Relaxed point defects in HfSe3 (P21/m)

Each is one defect in a periodic cell, named by the atoms that it adds and removes. Nearby atoms may have rearranged, and its site needn't be the most stable one. Unless it was free, the lattice is the bulk crystal's, which may come from another functional.

One Hf vacancy (Hf11Se36, charge +2), relaxed in r2SCAN+rVV10:
47
Lattice="4.1542 0 9.3744 10.8088 0 -0.012 0 11.1782 0" pbc="T T T"
Se 1.796 2.971 1.356
Se 7.282 2.808 1.525
Se 7.287 6.514 1.522
Se 1.873 6.57 1.471
Se 1.812 10.135 1.46
Se 7.261 10.239 1.494
Se 4.903 2.791 1.6
Se 4.908 6.529 1.608
Se 10.332 6.504 1.587
Se 4.894 10.245 1.606
Se 10.369 10.196 1.618
Se 10.449 2.587 1.936
Hf 6.119 0.935 3.172
Hf 6.121 4.658 3.171
Hf 11.544 4.651 3.216
Hf 6.133 8.395 3.178
Hf 11.534 8.422 3.235
Se 3.388 0.914 4.149
Se 8.806 0.964 4.12
Se 3.413 4.661 4.185
Se 8.837 4.664 4.184
Se 3.427 8.386 4.19
Se 8.84 8.378 4.181
Se 6.115 2.789 5.142
Se 6.17 10.262 5.135
Se 6.138 6.518 5.162
Se 11.546 6.534 5.224
Se 11.546 10.198 5.227
Se 11.557 2.919 5.284
Hf 3.38 2.75 6.145
Hf 8.854 2.775 6.144
Hf 8.878 10.281 6.136
Hf 3.444 6.519 6.176
Hf 8.813 6.534 6.177
Hf 3.399 10.27 6.157
Se 4.649 0.935 7.731
Se 10.056 0.94 7.738
Se 4.672 4.647 7.687
Se 10.057 4.666 7.727
Se 4.693 8.399 7.692
Se 10.069 8.396 7.712
Se 7.671 0.932 7.787
Se 13.074 0.936 7.839
Se 7.687 4.618 7.849
Se 7.694 8.409 7.848
Se 13.126 4.648 7.892
Se 13.128 8.406 7.868

One Hf vacancy (Hf11Se36, charge -2), loosely relaxed in r2SCAN+rVV10:
47
Lattice="4.1542 0 9.3744 10.8088 0 -0.012 0 11.1782 0" pbc="T T T"
Se 1.906 9.899 1.425
Se 1.827 3.062 1.479
Se 10.332 3.118 1.482
Se 1.873 6.497 1.547
Se 10.415 10.007 1.537
Se 4.94 2.807 1.63
Se 7.317 2.767 1.615
Se 4.94 6.543 1.622
Se 7.316 6.505 1.588
Se 10.371 6.55 1.599
Se 7.304 10.227 1.588
Se 4.924 10.272 1.646
Hf 6.139 4.648 3.225
Hf 6.141 8.401 3.227
Hf 6.133 0.929 3.283
Hf 11.527 4.549 3.351
Hf 11.562 8.493 3.353
Se 3.479 0.929 4.175
Se 8.783 0.934 4.167
Se 3.44 4.662 4.19
Se 8.822 4.672 4.212
Se 3.445 8.372 4.2
Se 8.827 8.378 4.207
Se 11.53 2.744 5.156
Se 6.136 2.826 5.199
Se 6.139 6.523 5.172
Se 11.535 6.523 5.187
Se 6.136 10.22 5.203
Se 11.546 10.3 5.159
Hf 3.401 2.769 6.107
Hf 8.859 2.767 6.117
Hf 3.417 6.514 6.149
Hf 3.396 10.272 6.118
Hf 8.858 10.281 6.109
Hf 8.84 6.526 6.173
Se 10.044 0.932 7.744
Se 10.047 4.645 7.741
Se 4.63 4.665 7.71
Se 4.628 8.368 7.704
Se 10.046 8.408 7.738
Se 4.632 0.936 7.754
Se 7.656 0.936 7.8
Se 13.057 0.934 7.779
Se 13.059 4.649 7.754
Se 7.665 4.659 7.788
Se 7.665 8.392 7.78
Se 13.058 8.384 7.756

One Hf vacancy (Hf11Se36, charge -4), relaxed in r2SCAN+rVV10:
47
Lattice="4.1542 0 9.3744 10.8088 0 -0.012 0 11.1782 0" pbc="T T T"
Se 10.305 3.147 1.319
Se 1.916 9.911 1.289
Se 7.409 2.736 1.644
Se 4.871 2.841 1.606
Se 1.89 6.348 1.639
Se 7.331 6.475 1.572
Se 4.937 6.568 1.594
Se 10.361 6.713 1.632
Se 7.413 10.199 1.584
Se 4.865 10.291 1.65
Se 1.739 2.538 1.806
Se 10.498 10.526 1.834
Hf 6.135 0.927 3.222
Hf 11.498 4.529 3.223
Hf 6.134 4.617 3.18
Hf 6.15 8.431 3.178
Hf 11.58 8.523 3.217
Se 3.498 0.923 4.21
Se 8.758 0.93 4.218
Se 3.436 4.641 4.19
Se 8.818 4.654 4.191
Se 3.446 8.397 4.185
Se 8.83 8.394 4.2
Se 6.134 6.523 5.13
Se 11.535 6.527 5.115
Se 6.137 2.82 5.188
Se 11.517 2.785 5.196
Se 6.133 10.222 5.192
Se 11.553 10.248 5.212
Hf 3.408 2.764 6.121
Hf 8.852 2.776 6.131
Hf 3.414 6.523 6.12
Hf 8.841 6.525 6.133
Hf 3.407 10.268 6.138
Hf 8.844 10.273 6.128
Se 10.045 0.936 7.735
Se 4.634 4.675 7.718
Se 10.047 4.656 7.706
Se 13.057 4.658 7.721
Se 10.028 8.403 7.73
Se 13.047 8.388 7.727
Se 4.645 0.937 7.77
Se 7.658 0.929 7.833
Se 13.07 0.93 7.796
Se 7.656 4.664 7.808
Se 4.628 8.355 7.754
Se 7.633 8.355 7.756

One Hf vacancy (Hf11Se36, charge +1, atomic moments summing to 0.7 μB), loosely relaxed in r2SCAN+rVV10:
47
Lattice="4.1542 0 9.3744 10.8088 0 -0.012 0 11.1782 0" pbc="T T T"
Se 1.88 10.002 1.342
Se 7.262 2.82 1.528
Se 1.778 2.864 1.466
Se 1.875 6.463 1.501
Se 7.292 6.519 1.53
Se 7.298 10.245 1.533
Se 4.884 2.815 1.625
Se 4.913 6.547 1.614
Se 10.329 6.459 1.61
Se 10.441 10.19 1.615
Se 4.922 10.272 1.617
Se 10.375 2.599 1.92
Hf 6.112 0.956 3.195
Hf 11.53 4.603 3.236
Hf 6.119 4.672 3.188
Hf 6.145 8.406 3.183
Hf 11.563 8.387 3.196
Se 8.794 1.012 4.149
Se 3.394 0.935 4.151
Se 3.409 4.653 4.199
Se 8.826 4.684 4.208
Se 3.436 8.389 4.189
Se 8.854 8.4 4.172
Se 6.114 2.807 5.147
Se 6.175 10.268 5.135
Se 6.14 6.535 5.159
Se 11.542 6.518 5.196
Se 11.564 10.212 5.178
Se 11.543 2.877 5.297
Hf 3.403 10.28 6.143
Hf 8.883 10.309 6.105
Hf 3.39 2.752 6.162
Hf 8.844 2.806 6.169
Hf 3.434 6.517 6.163
Hf 8.828 6.555 6.166
Se 10.052 0.945 7.746
Se 4.653 4.654 7.712
Se 4.677 8.39 7.672
Se 10.079 8.426 7.699
Se 4.646 0.931 7.75
Se 7.666 0.949 7.782
Se 13.069 0.925 7.832
Se 7.663 4.67 7.825
Se 10.04 4.696 7.756
Se 7.702 8.439 7.805
Se 13.109 8.401 7.823
Se 13.092 4.643 7.851

One Hf vacancy (Hf11Se36, charge -1, atomic moments summing to 0.7 μB), relaxed in r2SCAN+rVV10:
47
Lattice="4.1542 0 9.3744 10.8088 0 -0.012 0 11.1782 0" pbc="T T T"
Se 1.896 10.047 1.432
Se 1.85 2.911 1.503
Se 1.89 6.498 1.549
Se 4.929 2.809 1.628
Se 7.303 2.778 1.588
Se 10.369 2.91 1.562
Se 4.93 6.541 1.625
Se 7.31 6.498 1.568
Se 10.349 6.544 1.611
Se 7.319 10.222 1.582
Se 10.43 10.222 1.644
Se 4.941 10.271 1.634
Hf 11.535 4.599 3.25
Hf 6.135 4.651 3.213
Hf 6.144 8.395 3.212
Hf 11.563 8.433 3.246
Hf 6.131 0.933 3.265
Se 3.465 0.915 4.18
Se 8.778 0.946 4.189
Se 3.421 4.65 4.193
Se 8.83 4.665 4.198
Se 3.434 8.378 4.194
Se 8.844 8.392 4.195
Se 6.123 2.82 5.184
Se 11.526 2.775 5.174
Se 6.136 6.523 5.161
Se 11.537 6.52 5.171
Se 6.141 10.225 5.183
Se 11.548 10.264 5.176
Hf 3.393 2.757 6.126
Hf 8.849 2.786 6.138
Hf 3.414 6.514 6.149
Hf 3.403 10.26 6.138
Hf 8.853 10.285 6.123
Hf 8.838 6.53 6.153
Se 4.635 0.927 7.741
Se 10.039 0.938 7.744
Se 4.62 4.655 7.72
Se 10.035 4.665 7.748
Se 4.637 8.373 7.716
Se 10.053 8.403 7.723
Se 7.654 0.943 7.796
Se 13.062 0.928 7.792
Se 13.052 4.641 7.768
Se 7.654 4.667 7.781
Se 7.674 8.4 7.792
Se 13.067 8.385 7.785

One Hf vacancy (Hf11Se36, charge -3, atomic moments summing to 0.7 μB), relaxed in r2SCAN+rVV10:
47
Lattice="4.1542 0 9.3744 10.8088 0 -0.012 0 11.1782 0" pbc="T T T"
Se 10.277 3.15 1.334
Se 1.958 9.891 1.296
Se 4.879 2.825 1.615
Se 7.362 2.754 1.621
Se 1.891 6.326 1.611
Se 7.327 6.48 1.57
Se 4.936 6.562 1.594
Se 10.364 6.708 1.62
Se 7.386 10.22 1.602
Se 4.911 10.282 1.63
Se 1.661 2.497 1.858
Se 10.59 10.542 1.861
Hf 6.134 0.936 3.228
Hf 6.125 4.629 3.187
Hf 11.48 4.553 3.231
Hf 6.155 8.415 3.189
Hf 11.603 8.488 3.222
Se 3.485 0.913 4.19
Se 8.775 0.944 4.184
Se 3.425 4.642 4.187
Se 8.812 4.662 4.192
Se 3.452 8.387 4.184
Se 8.842 8.398 4.195
Se 6.134 6.524 5.144
Se 11.533 6.524 5.13
Se 6.129 2.82 5.185
Se 11.505 2.784 5.194
Se 6.14 10.228 5.184
Se 11.563 10.255 5.196
Hf 3.398 2.759 6.111
Hf 8.859 2.781 6.13
Hf 3.412 6.519 6.125
Hf 8.837 6.531 6.138
Hf 3.401 10.26 6.135
Hf 8.856 10.294 6.114
Se 10.048 0.947 7.743
Se 13.046 4.635 7.717
Se 4.619 4.673 7.72
Se 10.028 4.674 7.74
Se 4.633 8.373 7.73
Se 10.042 8.418 7.715
Se 4.64 0.941 7.754
Se 7.662 0.937 7.821
Se 13.066 0.916 7.792
Se 7.643 4.661 7.784
Se 7.657 8.378 7.775
Se 13.06 8.363 7.764

One Se vacancy (Hf12Se35, charge +2), loosely relaxed in r2SCAN+rVV10:
47
Lattice="4.1542 0 9.3744 10.8088 0 -0.012 0 11.1782 0" pbc="T T T"
Se 7.306 2.828 1.509
Se 7.324 10.198 1.531
Se 10.329 10.212 1.543
Se 1.896 2.736 1.607
Se 10.31 2.847 1.562
Se 1.903 6.516 1.57
Se 4.928 6.528 1.598
Se 7.317 6.514 1.573
Se 10.322 6.53 1.619
Se 1.914 10.295 1.626
Se 4.934 10.308 1.646
Se 4.916 2.747 1.666
Hf 6.334 0.934 3.146
Hf 11.339 0.934 3.139
Hf 6.132 4.669 3.195
Hf 11.537 4.668 3.194
Hf 6.135 8.375 3.196
Hf 11.541 8.379 3.195
Se 8.835 0.932 4.188
Se 3.425 4.623 4.197
Se 8.829 4.637 4.204
Se 3.428 8.42 4.192
Se 8.831 8.405 4.207
Se 6.032 2.741 5.131
Se 11.639 2.737 5.123
Se 6.031 10.303 5.128
Se 11.638 10.309 5.125
Se 6.12 6.521 5.173
Se 11.545 6.523 5.166
Hf 3.424 6.525 6.149
Hf 8.822 2.798 6.175
Hf 8.825 6.519 6.159
Hf 8.817 10.247 6.176
Hf 3.423 2.919 6.274
Hf 3.416 10.119 6.273
Se 4.633 0.919 7.681
Se 10.037 0.928 7.735
Se 13.053 0.941 7.741
Se 10.038 4.644 7.749
Se 10.042 8.39 7.737
Se 7.652 0.943 7.796
Se 4.64 4.694 7.8
Se 7.655 4.655 7.804
Se 13.051 4.706 7.829
Se 4.644 8.338 7.795
Se 7.661 8.4 7.812
Se 13.055 8.354 7.843

One Se vacancy (Hf12Se35, charge -2, atomic moments summing to 1.4 μB), relaxed in r2SCAN+rVV10:
47
Lattice="4.1542 0 9.3744 10.8088 0 -0.012 0 11.1782 0" pbc="T T T"
Se 7.472 2.853 1.563
Se 10.178 2.855 1.58
Se 1.896 6.527 1.556
Se 4.938 6.518 1.58
Se 7.322 6.516 1.567
Se 10.321 6.529 1.599
Se 7.484 10.189 1.574
Se 10.195 10.188 1.568
Se 1.972 2.697 1.708
Se 4.869 2.682 1.73
Se 4.888 10.343 1.704
Se 1.985 10.365 1.729
Hf 6.329 0.932 3.092
Hf 11.344 0.939 3.088
Hf 6.138 4.623 3.171
Hf 11.522 4.627 3.163
Hf 6.146 8.417 3.168
Hf 11.531 8.424 3.172
Se 3.422 4.641 4.207
Se 8.825 4.658 4.235
Se 3.43 8.401 4.21
Se 8.836 8.384 4.233
Se 8.833 0.931 4.251
Se 6.055 2.732 5.116
Se 11.612 2.734 5.112
Se 6.118 6.523 5.116
Se 11.545 6.519 5.111
Se 6.053 10.309 5.115
Se 11.612 10.317 5.115
Hf 8.82 2.827 6.218
Hf 3.424 6.518 6.217
Hf 8.825 6.521 6.234
Hf 8.826 10.213 6.217
Hf 3.417 2.941 6.284
Hf 3.423 10.106 6.283
Se 4.643 0.938 7.672
Se 13.044 0.931 7.746
Se 10.123 4.648 7.717
Se 4.761 4.689 7.731
Se 7.528 4.657 7.745
Se 12.926 4.671 7.748
Se 4.744 8.374 7.736
Se 7.541 8.394 7.745
Se 10.136 8.389 7.72
Se 12.912 8.352 7.738
Se 7.643 0.932 7.832
Se 10.046 0.931 7.761

One Se vacancy (Hf12Se35, charge +1, atomic moments summing to 0.5 μB), loosely relaxed in r2SCAN+rVV10:
47
Lattice="4.1542 0 9.3744 10.8088 0 -0.012 0 11.1782 0" pbc="T T T"
Se 7.325 2.822 1.542
Se 7.327 10.211 1.548
Se 1.918 2.737 1.642
Se 10.325 2.827 1.569
Se 1.899 6.517 1.568
Se 4.929 6.527 1.6
Se 7.316 6.515 1.574
Se 10.321 6.531 1.613
Se 10.327 10.224 1.566
Se 1.92 10.298 1.643
Se 4.925 2.746 1.661
Se 4.928 10.305 1.658
Hf 6.277 0.935 3.186
Hf 11.412 0.933 3.188
Hf 6.134 4.662 3.201
Hf 11.533 4.661 3.196
Hf 6.135 8.383 3.201
Hf 11.536 8.385 3.199
Se 8.837 0.932 4.195
Se 3.424 4.625 4.193
Se 8.827 4.643 4.203
Se 3.426 8.418 4.189
Se 8.83 8.398 4.206
Se 6.065 2.752 5.142
Se 11.593 2.759 5.143
Se 6.068 10.291 5.142
Se 11.596 10.29 5.144
Se 6.122 6.521 5.169
Se 11.54 6.524 5.163
Hf 3.423 6.524 6.145
Hf 3.417 2.819 6.197
Hf 8.823 2.798 6.176
Hf 8.824 6.519 6.16
Hf 3.415 10.22 6.194
Hf 8.82 10.247 6.177
Se 4.637 0.926 7.712
Se 10.04 0.926 7.745
Se 4.635 4.648 7.747
Se 4.643 8.391 7.744
Se 10.045 8.384 7.742
Se 7.645 0.943 7.8
Se 13.049 0.935 7.776
Se 10.037 4.646 7.756
Se 7.641 4.66 7.797
Se 13.043 4.657 7.772
Se 7.65 8.397 7.807
Se 13.053 8.397 7.783

One Se vacancy (Hf12Se35, charge -1, atomic moments summing to 0.7 μB), loosely relaxed in r2SCAN+rVV10:
47
Lattice="4.1542 0 9.3744 10.8088 0 -0.012 0 11.1782 0" pbc="T T T"
Se 7.45 2.847 1.56
Se 10.201 2.85 1.57
Se 1.894 6.527 1.557
Se 4.933 6.517 1.591
Se 7.32 6.517 1.569
Se 10.316 6.524 1.608
Se 7.462 10.191 1.574
Se 10.211 10.192 1.563
Se 1.965 2.705 1.69
Se 4.877 2.682 1.719
Se 4.888 10.338 1.698
Se 1.981 10.358 1.722
Hf 6.311 0.931 3.105
Hf 11.354 0.94 3.095
Hf 6.136 4.623 3.173
Hf 11.524 4.628 3.164
Hf 6.144 8.414 3.168
Hf 11.526 8.42 3.17
Se 8.83 0.943 4.233
Se 3.424 4.631 4.195
Se 8.829 4.643 4.222
Se 3.426 8.407 4.204
Se 8.833 8.391 4.239
Se 6.056 2.733 5.122
Se 11.618 2.736 5.117
Se 6.123 6.525 5.127
Se 11.545 6.526 5.122
Se 6.051 10.296 5.133
Se 11.602 10.311 5.123
Hf 8.824 2.823 6.216
Hf 3.43 6.499 6.176
Hf 8.831 6.496 6.199
Hf 3.413 10.139 6.243
Hf 8.822 10.257 6.192
Hf 3.425 2.922 6.273
Se 4.644 0.927 7.667
Se 13.039 0.929 7.734
Se 4.732 4.685 7.738
Se 7.552 4.66 7.749
Se 10.112 4.65 7.731
Se 12.951 4.679 7.749
Se 10.069 8.396 7.742
Se 7.639 0.941 7.829
Se 10.047 0.935 7.763
Se 4.675 8.368 7.769
Se 7.614 8.395 7.785
Se 13.009 8.358 7.785

One interstitial Hf atom (Hf13Se36, charge +2), loosely relaxed in r2SCAN+rVV10:
49
Lattice="4.1542 0 9.3744 10.8088 0 -0.012 0 11.1782 0" pbc="T T T"
Hf 3.454 8.385 1.369
Se 1.897 6.365 1.489
Se 5.005 6.356 1.516
Se 1.908 10.409 1.48
Se 5.018 10.402 1.521
Se 1.919 2.797 1.622
Se 7.366 2.794 1.597
Se 10.34 2.791 1.613
Se 4.98 2.792 1.66
Se 7.442 6.54 1.666
Se 10.264 6.549 1.67
Se 7.453 10.213 1.665
Se 10.271 10.217 1.674
Hf 11.531 0.962 3.24
Hf 11.528 4.625 3.239
Hf 6.253 8.384 3.235
Hf 11.468 8.381 3.226
Hf 6.208 0.963 3.255
Hf 6.203 4.625 3.262
Se 3.454 8.382 4.122
Se 3.454 0.932 4.2
Se 8.869 0.945 4.233
Se 8.865 4.634 4.232
Se 3.451 4.654 4.202
Se 8.834 8.377 4.305
Se 6.167 2.789 5.217
Se 11.554 2.799 5.204
Se 6.144 6.52 5.191
Se 11.566 6.524 5.173
Se 6.148 10.243 5.19
Se 11.57 10.247 5.168
Hf 3.446 2.79 6.176
Hf 8.861 2.792 6.21
Hf 3.438 6.481 6.175
Hf 8.846 6.454 6.183
Hf 3.444 10.282 6.173
Hf 8.848 10.306 6.183
Se 4.656 8.376 7.691
Se 10.038 8.378 7.725
Se 4.653 0.928 7.777
Se 7.675 0.943 7.834
Se 10.068 0.931 7.796
Se 13.077 0.934 7.802
Se 7.67 4.643 7.834
Se 10.063 4.649 7.799
Se 4.652 4.654 7.769
Se 13.076 4.655 7.805
Se 13.085 8.392 7.799
Se 7.63 8.382 7.941

One interstitial Hf atom (Hf13Se36, charge +4), loosely relaxed in r2SCAN+rVV10:
49
Lattice="4.1542 0 9.3744 10.8088 0 -0.012 0 11.1782 0" pbc="T T T"
Hf 3.598 8.358 0.678
Se 1.928 6.39 1.354
Se 1.94 10.331 1.378
Se 1.97 2.784 1.58
Se 4.996 2.798 1.599
Se 7.385 2.779 1.562
Se 10.395 2.815 1.581
Se 4.985 6.388 1.61
Se 7.373 6.534 1.553
Se 7.358 10.195 1.551
Se 4.97 10.371 1.581
Se 10.386 6.596 1.706
Se 10.386 10.215 1.693
Hf 6.202 1.011 3.245
Hf 11.592 1.013 3.238
Hf 11.594 4.591 3.237
Hf 6.215 4.568 3.252
Hf 6.217 8.377 3.276
Hf 11.604 8.398 3.306
Se 8.88 0.973 4.144
Se 3.479 8.376 4.15
Se 3.462 0.938 4.173
Se 3.466 4.645 4.179
Se 8.887 4.62 4.152
Se 8.882 8.386 4.236
Se 6.163 6.478 5.15
Se 6.152 10.281 5.139
Se 6.183 2.787 5.212
Se 11.564 2.802 5.199
Se 11.569 6.505 5.179
Se 11.566 10.282 5.175
Hf 8.856 6.398 6.093
Hf 8.857 10.378 6.081
Hf 3.448 2.786 6.172
Hf 8.869 2.795 6.169
Hf 3.429 6.476 6.163
Hf 3.432 10.283 6.152
Se 7.41 8.443 7.481
Se 4.665 0.904 7.747
Se 10.081 0.923 7.739
Se 4.667 4.616 7.746
Se 10.077 4.624 7.745
Se 12.978 8.423 7.658
Se 7.687 0.956 7.791
Se 13.091 0.953 7.801
Se 7.682 4.688 7.794
Se 13.091 4.677 7.805
Se 4.536 8.33 7.829
Se 9.811 8.345 7.931

One interstitial Hf atom (Hf13Se36, charge -2), loosely relaxed in r2SCAN+rVV10:
49
Lattice="4.1542 0 9.3744 10.8088 0 -0.012 0 11.1782 0" pbc="T T T"
Hf 5.629 8.373 0.323
Se 1.875 2.8 1.542
Se 4.89 2.785 1.582
Se 7.285 2.799 1.551
Se 10.286 2.79 1.568
Se 1.898 6.513 1.571
Se 10.207 6.513 1.618
Se 7.367 6.693 1.599
Se 7.375 10.077 1.609
Se 10.201 10.247 1.62
Se 1.891 10.255 1.57
Se 4.515 6.544 1.81
Se 4.522 10.205 1.803
Hf 6.093 0.864 3.138
Hf 11.5 0.894 3.126
Hf 6.092 4.726 3.141
Hf 11.5 4.698 3.128
Hf 11.482 8.382 3.104
Hf 6.091 8.385 3.36
Se 3.411 0.936 4.213
Se 8.797 0.89 4.198
Se 3.413 4.649 4.217
Se 8.797 4.697 4.196
Se 3.389 8.385 4.273
Se 8.818 8.377 4.257
Se 6.119 2.793 5.089
Se 11.506 2.796 5.109
Se 11.553 6.485 5.1
Se 11.548 10.284 5.097
Se 6.133 6.47 5.212
Se 6.131 10.293 5.212
Hf 3.415 2.791 6.144
Hf 8.811 2.792 6.102
Hf 3.449 6.539 6.203
Hf 8.858 6.555 6.216
Hf 3.451 10.225 6.201
Hf 8.853 10.207 6.213
Se 10.563 8.388 7.296
Se 10.039 0.947 7.747
Se 4.746 8.382 7.738
Se 7.65 0.945 7.793
Se 13.051 0.931 7.783
Se 4.634 0.956 7.771
Se 4.636 4.637 7.767
Se 7.653 4.634 7.792
Se 10.044 4.652 7.753
Se 13.053 4.651 7.782
Se 13.147 8.385 7.799
Se 7.645 8.373 7.928

One interstitial Hf atom (Hf13Se36, charge +3, atomic moments summing to 0.7 μB), relaxed in r2SCAN+rVV10:
49
Lattice="4.1542 0 9.3744 10.8088 0 -0.012 0 11.1782 0" pbc="T T T"
Hf 3.474 8.381 1.263
Se 1.89 6.346 1.428
Se 5.035 6.34 1.438
Se 1.892 10.413 1.419
Se 5.035 10.423 1.449
Se 1.924 2.793 1.574
Se 4.977 2.792 1.618
Se 7.363 2.792 1.555
Se 10.345 2.797 1.578
Se 7.419 6.545 1.641
Se 10.312 6.56 1.609
Se 7.421 10.208 1.624
Se 10.311 10.217 1.622
Hf 6.206 0.985 3.231
Hf 11.542 0.983 3.214
Hf 6.199 4.602 3.238
Hf 11.538 4.606 3.213
Hf 6.24 8.385 3.237
Hf 11.491 8.383 3.229
Se 3.459 8.382 4.059
Se 3.457 0.933 4.157
Se 8.872 0.949 4.18
Se 8.869 4.632 4.179
Se 3.454 4.652 4.161
Se 8.843 8.379 4.237
Se 11.569 6.517 5.136
Se 11.572 10.255 5.132
Se 6.171 2.788 5.193
Se 11.557 2.799 5.177
Se 6.149 6.514 5.153
Se 6.153 10.25 5.154
Hf 3.447 2.789 6.144
Hf 8.853 6.444 6.131
Hf 3.44 6.477 6.137
Hf 3.446 10.287 6.135
Hf 8.852 10.318 6.133
Hf 8.864 2.793 6.167
Se 4.657 8.374 7.644
Se 4.658 0.924 7.734
Se 10.074 0.927 7.742
Se 4.656 4.649 7.728
Se 10.069 4.646 7.75
Se 10.035 8.375 7.669
Se 7.68 0.948 7.791
Se 13.083 0.937 7.771
Se 7.675 4.652 7.787
Se 13.081 4.661 7.77
Se 13.086 8.396 7.756
Se 7.618 8.389 7.88

One interstitial Hf atom (Hf13Se36, charge +1, atomic moments summing to 0.7 μB), loosely relaxed in r2SCAN+rVV10:
49
Lattice="4.1542 0 9.3744 10.8088 0 -0.012 0 11.1782 0" pbc="T T T"
Hf 3.458 8.385 1.37
Se 1.888 6.41 1.54
Se 1.9 10.366 1.528
Se 1.91 2.796 1.619
Se 7.372 2.795 1.591
Se 10.334 2.789 1.604
Se 5.003 6.393 1.57
Se 5.018 10.361 1.576
Se 4.989 2.792 1.657
Se 7.556 6.519 1.683
Se 10.139 6.524 1.687
Se 7.569 10.238 1.691
Se 10.149 10.24 1.684
Hf 6.225 0.942 3.24
Hf 11.513 0.937 3.222
Hf 6.22 4.647 3.246
Hf 11.51 4.649 3.22
Hf 6.308 8.383 3.176
Hf 11.409 8.383 3.159
Se 3.454 8.384 4.129
Se 3.453 0.929 4.192
Se 8.865 4.621 4.248
Se 3.451 4.654 4.199
Se 8.871 0.959 4.255
Se 8.837 8.375 4.316
Se 6.168 2.789 5.205
Se 11.553 2.799 5.187
Se 6.155 6.53 5.184
Se 11.559 6.536 5.16
Se 6.158 10.234 5.181
Se 11.561 10.235 5.158
Hf 3.447 2.787 6.163
Hf 8.862 2.798 6.227
Hf 3.439 6.491 6.158
Hf 8.85 6.45 6.183
Hf 3.446 10.277 6.156
Hf 8.852 10.304 6.185
Se 4.656 8.38 7.686
Se 10.044 8.374 7.723
Se 4.653 0.925 7.771
Se 7.675 0.939 7.841
Se 10.07 0.927 7.805
Se 13.078 0.929 7.79
Se 7.669 4.65 7.847
Se 4.649 4.659 7.76
Se 10.065 4.657 7.814
Se 13.075 4.655 7.786
Se 13.088 8.393 7.795
Se 7.637 8.378 7.944

One interstitial Hf atom (Hf13Se36, charge -1, atomic moments summing to 0.7 μB), loosely relaxed in r2SCAN+rVV10:
49
Lattice="4.1542 0 9.3744 10.8088 0 -0.012 0 11.1782 0" pbc="T T T"
Hf 5.617 8.38 0.273
Se 1.873 2.799 1.537
Se 4.894 2.786 1.6
Se 7.288 2.8 1.562
Se 10.286 2.788 1.566
Se 1.897 6.521 1.563
Se 10.207 6.524 1.612
Se 7.346 6.681 1.603
Se 7.35 10.084 1.602
Se 1.898 10.25 1.562
Se 10.202 10.23 1.616
Se 4.556 6.522 1.76
Se 4.555 10.237 1.763
Hf 11.5 0.905 3.128
Hf 11.499 4.682 3.132
Hf 11.482 8.385 3.128
Hf 6.101 0.905 3.178
Hf 6.099 4.684 3.184
Hf 6.078 8.386 3.366
Se 3.416 0.939 4.212
Se 8.796 0.895 4.198
Se 3.416 4.647 4.214
Se 8.796 4.691 4.2
Se 3.391 8.385 4.261
Se 8.811 8.378 4.254
Se 6.121 2.792 5.129
Se 11.507 2.793 5.111
Se 11.553 6.476 5.095
Se 11.548 10.292 5.095
Se 6.129 6.474 5.21
Se 6.129 10.291 5.211
Hf 8.817 2.791 6.116
Hf 3.409 2.791 6.152
Hf 3.448 6.536 6.201
Hf 8.856 6.554 6.214
Hf 3.447 10.228 6.199
Hf 8.849 10.207 6.21
Se 10.569 8.385 7.269
Se 4.742 8.383 7.736
Se 4.627 0.95 7.775
Se 7.651 0.942 7.796
Se 10.038 0.935 7.753
Se 13.048 0.929 7.783
Se 4.63 4.639 7.769
Se 7.656 4.64 7.794
Se 10.043 4.658 7.757
Se 13.051 4.656 7.784
Se 13.154 8.385 7.804
Se 7.638 8.377 7.932

One interstitial Hf atom (Hf13Se36, charge -3, atomic moments summing to 0.7 μB), loosely relaxed in r2SCAN+rVV10:
49
Lattice="4.1542 0 9.3744 10.8088 0 -0.012 0 11.1782 0" pbc="T T T"
Hf 5.61 8.375 0.349
Se 1.884 2.799 1.551
Se 4.903 2.787 1.594
Se 7.293 2.8 1.576
Se 10.289 2.789 1.565
Se 1.902 6.519 1.581
Se 10.2 6.514 1.63
Se 7.359 6.67 1.572
Se 7.369 10.112 1.58
Se 10.197 10.243 1.625
Se 1.891 10.252 1.578
Se 4.512 6.5 1.791
Se 4.519 10.243 1.788
Hf 6.094 0.832 3.144
Hf 11.499 0.891 3.131
Hf 11.503 4.7 3.13
Hf 6.098 4.754 3.148
Hf 11.477 8.382 3.107
Hf 6.07 8.384 3.305
Se 3.409 0.929 4.223
Se 8.809 0.888 4.21
Se 3.411 4.646 4.225
Se 8.804 4.704 4.207
Se 3.387 8.381 4.265
Se 8.812 8.383 4.257
Se 6.122 2.795 5.075
Se 11.508 2.798 5.108
Se 11.551 6.485 5.102
Se 11.549 10.281 5.101
Se 6.131 6.483 5.209
Se 6.135 10.286 5.21
Hf 8.815 2.795 6.115
Hf 3.42 2.787 6.157
Hf 3.448 6.537 6.206
Hf 8.856 6.564 6.226
Hf 3.456 10.22 6.207
Hf 8.859 10.206 6.232
Se 10.569 8.387 7.309
Se 10.063 0.954 7.742
Se 10.062 4.662 7.747
Se 4.746 8.378 7.741
Se 7.628 0.94 7.767
Se 13.028 0.914 7.77
Se 4.653 0.959 7.762
Se 4.649 4.646 7.756
Se 7.638 4.638 7.78
Se 13.029 4.641 7.773
Se 13.141 8.378 7.792
Se 7.651 8.377 7.952
